Relaxed point defects in NbTaK2Te4 (P-6m2)

Each is one defect in a periodic cell, named by the atoms that it adds and removes. Nearby atoms may have rearranged, and its site needn't be the most stable one. Unless it was free, the lattice is the bulk crystal's, which may come from another functional.

Te in place of one Ta atom (K14Nb7Ta6Te29, charge +3), relaxed in r2SCAN+rVV10:
56
Lattice="7.6648 6.6379 0 -1.9162 9.9568 0 0 0 17.413" pbc="T T T"
Nb 1.911 3.297 0
Nb -0.021 6.648 0
Nb 3.833 6.606 0.001
Nb 1.905 9.943 0
Nb 5.763 9.944 0.001
Nb 3.819 13.295 0.001
Nb 5.743 16.585 0.001
Te 1.889 5.517 1.729
Te 3.839 8.822 1.723
Te 1.917 12.154 1.739
Te 5.725 12.162 1.73
Te 0.004 2.186 1.751
Te 5.751 5.533 1.759
Te -0.016 8.848 1.752
K 1.983 9.89 4.248
K 1.958 3.334 4.279
K -0.048 6.606 4.287
K 3.755 6.608 4.265
K 5.764 9.968 4.255
K 3.814 13.285 4.312
K -1.903 9.953 4.42
Te 0.027 4.345 6.896
Te 5.467 7.82 6.877
Te 3.893 11.075 6.922
Te 0.358 11.155 6.887
Te 5.752 14.266 6.949
Te 3.89 4.502 7.005
Te 1.75 7.745 6.976
Te 0.046 1.023 8.708
Ta 1.961 3.388 8.708
Ta -0.091 6.449 8.707
Ta 3.676 6.74 8.707
Ta 2.094 9.944 8.707
Ta 5.728 10.008 8.707
Ta 3.876 13.194 8.707
Te 3.89 4.502 10.409
Te 1.749 7.745 10.438
Te 0.026 4.346 10.519
Te 5.465 7.821 10.538
Te 3.893 11.075 10.491
Te 0.359 11.155 10.528
Te 5.751 14.267 10.464
K -1.903 9.953 12.995
K 1.958 3.334 13.135
K -0.048 6.607 13.126
K 3.754 6.607 13.15
K 3.814 13.286 13.101
K 1.983 9.889 13.166
K 5.763 9.968 13.159
Te 0.003 2.186 15.663
Te 1.889 5.517 15.685
Te 5.751 5.533 15.655
Te -0.016 8.848 15.662
Te 3.839 8.822 15.691
Te 1.917 12.154 15.675
Te 5.725 12.162 15.683

Te in place of one Ta atom (K14Nb7Ta6Te29, charge -1), loosely relaxed in r2SCAN+rVV10:
56
Lattice="7.6648 6.6379 0 -1.9162 9.9568 0 0 0 17.413" pbc="T T T"
Nb -0.052 6.653 -0.002
Nb 1.901 9.932 -0.002
Nb 3.807 13.269 -0.002
Te 1.887 5.574 1.724
Te 3.861 8.823 1.721
Te 1.889 12.146 1.738
Te -0.01 2.19 1.752
Te 5.729 5.507 1.773
Te -0.039 8.843 1.755
Te 5.715 12.164 1.757
K 1.886 3.49 4.214
K 2.036 9.795 4.224
K -0.056 6.587 4.403
K 3.778 6.661 4.408
K 5.761 9.96 4.375
K 3.713 13.228 4.407
K 5.734 16.558 4.494
Te 0.41 11.296 6.484
Te 3.812 11.022 6.948
Te 5.691 14.197 6.947
Te 0.03 4.267 6.994
Te 3.813 4.503 7.001
Te 1.761 7.792 7.028
Te 5.633 7.785 6.955
Ta 2.038 3.126 8.705
Ta -0.093 6.469 8.705
Ta 3.737 6.708 8.704
Ta 5.668 9.952 8.706
Ta 1.819 10.153 8.705
Te -1.134 10.413 8.704
Ta 3.738 13.167 8.704
Te 0.032 4.267 10.417
Te 3.814 4.503 10.408
Te 1.762 7.792 10.381
Te 5.633 7.783 10.456
Te 3.81 11.024 10.462
Te 5.69 14.195 10.465
Te 0.408 11.296 10.925
K 5.734 16.557 12.915
K -0.055 6.588 13.007
K 3.779 6.661 13.002
K 5.76 9.961 13.034
K 3.711 13.228 13.002
K 1.887 3.49 13.194
K 2.036 9.796 13.185
Te 5.729 5.507 15.637
Te -0.011 2.191 15.657
Te 1.886 5.575 15.685
Te -0.039 8.843 15.655
Te 3.861 8.824 15.688
Te 1.889 12.146 15.672
Te 5.715 12.164 15.652
Nb 1.895 3.326 17.411
Nb 3.846 6.618 17.411
Nb 7.63 6.623 17.411
Nb 5.764 9.962 17.411

Te in place of one Ta atom (K14Nb7Ta6Te29, charge -3), relaxed in r2SCAN+rVV10:
56
Lattice="7.6648 6.6379 0 -1.9162 9.9568 0 0 0 17.413" pbc="T T T"
Nb 1.908 3.289 0.001
Nb -0.027 6.64 0.001
Nb 3.82 6.592 0
Nb -1.903 9.934 0.001
Nb 1.898 9.935 0.001
Nb 5.791 9.95 0.001
Nb 3.83 13.281 0.001
Te 1.877 5.506 1.748
Te 3.859 8.821 1.724
Te 0.015 2.175 1.77
Te 5.758 5.529 1.768
Te -0.006 8.833 1.78
Te 1.923 12.15 1.755
Te 5.735 12.163 1.755
K 3.712 6.575 4.302
K 2.046 9.836 4.319
K 5.785 9.984 4.336
K 1.94 3.33 4.372
K -0.073 6.589 4.423
K 3.796 13.298 4.396
K -1.888 9.965 4.552
Te 5.419 7.796 6.767
Te 0.387 11.131 6.802
Te 3.88 11.101 6.89
Te 0.017 4.341 6.967
Te 3.878 4.512 6.975
Te 1.777 7.727 6.975
Te 5.728 14.332 6.967
Te 0.025 1.317 8.708
Ta 2.08 3.326 8.706
Ta -0.053 6.531 8.706
Ta 3.684 6.71 8.707
Ta 5.589 9.931 8.708
Ta 2.155 9.956 8.707
Ta 3.788 13.191 8.707
Te 0.018 4.342 10.446
Te 3.878 4.512 10.438
Te 1.777 7.727 10.438
Te 5.729 14.332 10.446
Te 3.879 11.103 10.524
Te 0.384 11.13 10.609
Te 5.414 7.797 10.652
K -1.889 9.965 12.861
K 1.94 3.329 13.041
K -0.074 6.589 12.991
K 3.797 13.299 13.017
K 3.71 6.573 13.114
K 2.046 9.835 13.093
K 5.785 9.985 13.078
Te 0.015 2.175 15.644
Te 5.759 5.529 15.646
Te -0.006 8.833 15.634
Te 1.876 5.505 15.666
Te 3.859 8.821 15.69
Te 1.924 12.15 15.658
Te 5.734 12.163 15.66

Te in place of one Ta atom (K14Nb7Ta6Te29, charge -2, atomic moments summing to 0.7 μB), relaxed in r2SCAN+rVV10:
56
Lattice="7.6648 6.6379 0 -1.9162 9.9568 0 0 0 17.413" pbc="T T T"
Nb 1.913 3.286 0.001
Nb -0.025 6.64 0.001
Nb 3.831 6.596 0
Nb 1.913 9.934 0
Nb 5.77 9.941 0
Nb 3.823 13.274 0
Nb 5.749 16.575 0
Te 1.879 5.504 1.738
Te 3.851 8.812 1.728
Te 5.731 12.157 1.747
Te 0.008 2.177 1.761
Te 5.754 5.522 1.766
Te -0.01 8.836 1.767
Te 1.917 12.143 1.752
K 3.709 6.579 4.311
K 2.04 9.843 4.32
K 5.788 9.979 4.332
K 1.945 3.335 4.37
K -0.061 6.591 4.418
K 3.803 13.299 4.391
K -1.884 9.97 4.553
Te 5.415 7.799 6.775
Te 0.387 11.14 6.815
Te 3.891 11.101 6.872
Te 0.016 4.331 6.957
Te 3.884 4.509 6.976
Te 1.78 7.746 6.99
Te 5.729 14.322 6.966
Te 0.017 1.322 8.708
Ta 2.078 3.337 8.706
Ta -0.065 6.505 8.707
Ta 3.696 6.707 8.708
Ta 5.581 9.936 8.708
Ta 2.167 9.995 8.707
Ta 3.789 13.17 8.707
Te 3.884 4.508 10.438
Te 1.779 7.747 10.423
Te 5.729 14.323 10.447
Te 0.017 4.331 10.457
Te 3.89 11.102 10.542
Te 5.412 7.8 10.644
Te 0.385 11.139 10.597
K -1.885 9.97 12.861
K 1.945 3.334 13.044
K -0.061 6.592 12.996
K 3.803 13.3 13.023
K 3.707 6.577 13.104
K 2.04 9.843 13.093
K 5.788 9.98 13.082
Te 5.754 5.522 15.648
Te -0.01 8.836 15.648
Te 0.008 2.177 15.653
Te 1.879 5.503 15.677
Te 3.851 8.812 15.686
Te 1.917 12.144 15.661
Te 5.731 12.158 15.667

Te in place of one Nb atom (K14Nb6Ta7Te29, charge +1), relaxed in r2SCAN+rVV10:
56
Lattice="7.6648 6.6379 0 -1.9162 9.9568 0 0 0 17.413" pbc="T T T"
Te 0.054 8.803 1.742
Te 5.738 12.24 1.739
Te 5.553 5.303 1.817
Te 1.932 5.596 1.814
Te 3.906 8.842 1.781
Te 1.836 12.046 1.752
Te 0.097 2.544 1.854
K -1.906 9.955 4.293
K 0.001 6.627 4.398
K 3.854 6.66 4.439
K 1.92 9.884 4.395
K 5.759 9.982 4.431
K 3.832 13.185 4.439
K 2.013 3.343 4.463
Te 0.034 4.416 6.978
Te 3.879 4.419 6.989
Te 1.938 7.723 6.98
Te 5.794 7.733 6.968
Te 0.024 11.042 6.964
Te 3.85 11.034 6.982
Te 5.775 14.377 6.961
Ta 1.948 3.292 8.703
Ta 0.012 6.625 8.703
Ta 3.872 6.633 8.703
Ta -1.886 9.936 8.703
Ta 1.926 9.931 8.703
Ta 5.779 9.934 8.703
Ta 3.876 13.254 8.703
Te 0.033 4.416 10.428
Te 3.879 4.419 10.418
Te 1.938 7.723 10.427
Te 5.794 7.733 10.438
Te 0.023 11.043 10.443
Te 3.851 11.034 10.424
Te 5.775 14.378 10.446
K 2.014 3.342 12.945
K 0.002 6.624 13.007
K 3.855 6.66 12.967
K 1.923 9.886 13.009
K 5.76 9.98 12.975
K 3.832 13.184 12.968
K -1.907 9.954 13.113
Te 0.098 2.545 15.554
Te 5.552 5.302 15.591
Te 1.933 5.595 15.593
Te 3.906 8.842 15.627
Te 0.056 8.803 15.658
Te 1.837 12.047 15.655
Te 5.737 12.24 15.667
Nb 2.015 3.477 17.411
Nb 0.067 6.623 17.408
Nb 3.775 6.614 17.41
Te 6.81 7.172 17.41
Nb 1.993 9.851 17.409
Nb 5.77 10.051 17.41
Nb 3.694 13.14 17.411

Te in place of one Nb atom (K14Nb6Ta7Te29, charge -1, atomic moments summing to 1.5 μB), relaxed in r2SCAN+rVV10:
56
Lattice="7.6648 6.6379 0 -1.9162 9.9568 0 0 0 17.413" pbc="T T T"
Te 1.85 12.045 1.742
Te 1.929 5.596 1.813
Te 0.029 8.81 1.752
Te 3.923 8.843 1.759
Te 5.74 12.241 1.75
Te 0.123 2.541 1.916
Te 5.53 5.271 1.898
K 7.662 6.637 4.216
K -0.005 6.62 4.34
K 1.924 9.879 4.319
K 2.061 3.365 4.41
K 3.842 6.677 4.385
K 5.752 9.986 4.377
K 3.83 13.146 4.407
Te 0.038 4.416 6.97
Te 3.886 4.423 6.987
Te 1.938 7.727 6.972
Te 5.797 7.734 6.963
Te 0.027 11.046 6.955
Te 3.851 11.026 6.98
Te 5.779 14.378 6.956
Ta 1.951 3.295 8.704
Ta 0.016 6.625 8.703
Ta 3.872 6.639 8.703
Ta -1.881 9.939 8.703
Ta 1.922 9.931 8.704
Ta 5.785 9.934 8.703
Ta 3.882 13.251 8.703
Te 0.037 4.416 10.436
Te 3.886 4.424 10.42
Te 1.938 7.726 10.435
Te 5.796 7.734 10.444
Te 3.852 11.027 10.427
Te 0.027 11.046 10.453
Te 5.779 14.378 10.451
K 2.06 3.366 12.995
K 3.842 6.677 13.021
K 5.752 9.987 13.03
K 3.83 13.146 12.999
K -0.005 6.621 13.067
K 1.925 9.879 13.087
K 7.661 6.638 13.19
Te 0.123 2.54 15.491
Te 5.53 5.271 15.508
Te 1.929 5.595 15.593
Te 3.924 8.843 15.646
Te 0.028 8.811 15.654
Te 1.849 12.046 15.664
Te 5.74 12.241 15.656
Nb 1.997 3.479 17.41
Nb 3.789 6.545 17.409
Nb 0.051 6.608 17.409
Te 6.637 7.25 17.41
Nb 1.985 9.847 17.409
Nb 5.855 10.082 17.41
Nb 3.713 13.153 17.409

Te in place of one Nb atom (K14Nb6Ta7Te29, charge -2, atomic moments summing to 0.8 μB), relaxed in r2SCAN+rVV10:
56
Lattice="7.6648 6.6379 0 -1.9162 9.9568 0 0 0 17.413" pbc="T T T"
Te 0.022 8.804 1.747
Te 1.848 12.07 1.729
Te 1.919 5.628 1.82
Te 3.93 8.836 1.756
Te 5.722 12.22 1.76
Te 0.146 2.535 1.904
Te 5.533 5.267 1.949
K 0.005 0.006 4.188
K -0.023 6.621 4.314
K 1.919 9.887 4.275
K 5.763 9.97 4.349
K 2.076 3.39 4.378
K 3.836 6.688 4.371
K 3.832 13.124 4.394
Te 0.028 11.05 6.949
Te 0.04 4.415 6.967
Te 3.887 4.424 6.986
Te 1.934 7.729 6.968
Te 5.797 7.732 6.962
Te 3.853 11.02 6.978
Te 5.778 14.379 6.956
Ta 1.953 3.295 8.703
Ta 0.016 6.625 8.703
Ta 3.868 6.64 8.703
Ta -1.877 9.941 8.703
Ta 1.921 9.931 8.703
Ta 5.788 9.933 8.703
Ta 3.881 13.247 8.703
Te 0.04 4.415 10.439
Te 3.887 4.424 10.421
Te 1.934 7.729 10.438
Te 5.797 7.733 10.445
Te 3.853 11.019 10.428
Te 0.029 11.049 10.457
Te 5.778 14.379 10.451
K 2.075 3.389 13.028
K 3.836 6.688 13.036
K 3.832 13.123 13.012
K -0.023 6.62 13.093
K 1.921 9.887 13.13
K 5.763 9.97 13.058
K 0.005 0.006 13.218
Te 0.145 2.534 15.504
Te 5.532 5.268 15.456
Te 1.919 5.627 15.587
Te 5.722 12.219 15.646
Te 0.023 8.803 15.658
Te 3.931 8.836 15.651
Te 1.849 12.07 15.676
Nb 1.983 3.53 17.409
Nb 3.803 6.518 17.41
Nb 0.02 6.565 17.41
Te 6.604 7.228 17.411
Nb 1.999 9.857 17.409
Nb 5.871 10.077 17.411
Nb 3.734 13.149 17.409

One K vacancy (K31Nb16Ta16Te64, charge -1), relaxed in r2SCAN+rVV10:
127
Lattice="15.3295 0 0 7.6648 13.2758 0 0 0 17.413" pbc="T T T"
Nb 11.493 6.636 0.01
Nb 15.324 6.634 0.014
Nb 19.158 6.636 0.009
Nb 13.406 9.957 0.015
Nb 17.244 9.955 0.014
Nb 15.324 13.273 0.009
Te 3.824 2.209 1.74
Te 11.501 2.209 1.739
Te 15.327 2.158 1.726
Te 7.663 8.859 1.739
Te 9.533 12.198 1.727
Te 21.123 12.196 1.725
Te 7.662 2.217 1.752
Te 5.752 5.531 1.752
Te 9.576 5.528 1.752
Te 13.411 5.511 1.762
Te 17.242 5.514 1.763
Te 11.479 8.862 1.763
Te 15.328 8.851 1.767
Te 19.179 8.861 1.762
Te 13.393 12.181 1.763
Te 17.26 12.178 1.762
K 3.673 0.004 4.357
K 7.665 0 4.358
K 13.489 3.179 4.358
K 17.161 3.183 4.358
K 5.727 3.309 4.353
K 9.6 3.305 4.353
K 3.832 6.638 4.358
K 11.497 6.638 4.358
K 15.327 6.616 4.364
K 7.667 6.662 4.352
K 13.396 9.97 4.364
K 17.267 9.965 4.364
K 5.833 10.094 4.357
K 9.506 10.097 4.358
K 19.321 13.27 4.358
Te 1.874 1.082 6.989
Te 5.734 1.096 6.958
Te 9.6 1.094 6.957
Te 13.46 1.079 6.988
Te 3.815 4.416 6.958
Te 7.667 4.425 6.952
Te 11.516 4.416 6.958
Te 15.331 4.418 6.978
Te 13.417 7.747 6.968
Te 17.245 7.745 6.968
Te 5.75 7.763 6.958
Te 9.584 7.764 6.958
Te 7.667 11.113 6.989
Te 11.493 11.066 6.979
Te 15.334 11.061 6.968
Te 19.17 11.067 6.979
Ta 3.826 0.01 8.713
Ta 7.67 0.004 8.697
Ta 11.514 0.009 8.713
Ta 1.92 3.309 8.714
Ta 5.751 3.321 8.69
Ta 9.588 3.319 8.69
Ta 13.418 3.308 8.712
Ta 3.838 6.639 8.696
Ta 7.67 6.643 8.691
Ta 11.501 6.64 8.697
Ta 15.333 6.639 8.708
Ta 5.765 9.965 8.713
Ta 9.575 9.966 8.713
Ta 13.418 9.962 8.708
Ta 17.253 9.959 8.708
Ta 0.005 0.002 8.756
Te 5.754 1.112 10.433
Te 9.58 1.109 10.433
Te 3.84 4.426 10.434
Te 7.667 4.424 10.427
Te 11.493 4.425 10.434
Te 15.329 4.424 10.447
Te 5.753 7.736 10.433
Te 9.581 7.739 10.434
Te 13.413 7.743 10.44
Te 17.25 7.742 10.44
Te 11.499 11.064 10.446
Te 15.334 11.066 10.44
Te 19.165 11.062 10.446
Te 1.926 1.111 10.471
Te 13.408 1.11 10.47
Te 7.668 11.053 10.471
K 9.577 3.318 13.049
K 7.667 6.634 13.049
K 0 -0.001 13.054
K 3.851 0.003 13.053
K 7.664 0 13.052
K 5.75 3.321 13.05
K 13.401 3.334 13.053
K 17.253 3.337 13.053
K 3.832 6.637 13.052
K 11.497 6.638 13.052
K 15.328 6.642 13.057
K 5.741 9.938 13.052
K 9.594 9.942 13.053
K 13.418 9.956 13.056
K 17.243 9.953 13.056
K 19.142 13.274 13.052
Te 15.328 2.225 15.631
Te 9.589 12.165 15.631
Te 21.065 12.164 15.63
Te 3.829 2.214 15.658
Te 7.661 2.209 15.663
Te 11.494 2.212 15.656
Te 5.744 5.536 15.662
Te 9.583 5.533 15.663
Te 13.411 5.539 15.669
Te 17.241 5.54 15.669
Te 11.503 8.849 15.669
Te 19.153 8.847 15.669
Te 7.665 8.852 15.656
Te 15.327 8.852 15.677
Te 13.415 12.165 15.669
Te 17.237 12.164 15.669
Nb 5.744 3.319 17.409
Nb 9.576 3.316 17.409
Nb 13.42 3.311 17.403
Nb 17.23 3.313 17.405
Nb 7.663 6.637 17.409
Nb 9.578 9.968 17.403
Nb 21.074 9.967 17.402
Nb 11.482 13.268 17.403
Nb 19.166 13.266 17.404
Nb 22.99 13.273 17.355
